Relaxed surfaces of BHf2O2Na (P-3m1)

Miller indices refer to the conventional cell with roughly a = 3.4 Å, c = 7.6 Å. A slab's termination, or an adsorbate's site, needn't be the most stable one. Unless it was free, the lattice is the bulk crystal's, which may come from another functional.

A (0001) slab (4 B, 8 Hf, 4 Na and 8 O atoms), relaxed in r2SCAN:
24
Lattice="3.2614 0 0 0 5.6489 0 0 0 31.6423" pbc="T T F"
Na 0 0.048 7.644
O 0 1.828 9.149
O 1.631 4.766 9.057
Hf 0 3.736 10.205
Hf 1.631 0.95 10.275
B 1.631 2.841 11.648
B 0 5.625 11.671
Hf 0 1.88 13.048
Hf 1.631 4.707 13.056
O 1.631 0.946 14.254
O 0 3.753 14.259
Na 0 0.003 15.822
Na 1.631 2.821 15.82
O 0 1.879 17.389
O 1.631 4.72 17.384
Hf 1.631 0.944 18.594
Hf 0 3.766 18.586
B 1.631 2.849 19.971
B 0 5.632 19.994
Hf 0 1.875 21.367
Hf 1.631 4.737 21.437
O 1.631 0.997 22.494
O 0 3.707 22.586
Na 1.631 2.777 23.998

A (0001) slab (2 B, 4 Hf, 2 Na and 4 O atoms), relaxed in r2SCAN with the first 4 atoms held:
12
Lattice="3.2614 0 0 -1.6307 2.8244 0 0 0 30.0775" pbc="T T F"
Hf 0 1.883 13.05
O 1.631 0.941 14.256
Na 0 0 15.821
O 0 1.883 17.386
Na 0 0 7.546
O 0 1.883 9.039
Hf 1.631 0.941 10.288
B 0 0 11.661
Hf 1.631 0.941 18.59
B 0 0 19.982
Hf 0 1.883 21.507
O 1.631 0.941 22.424
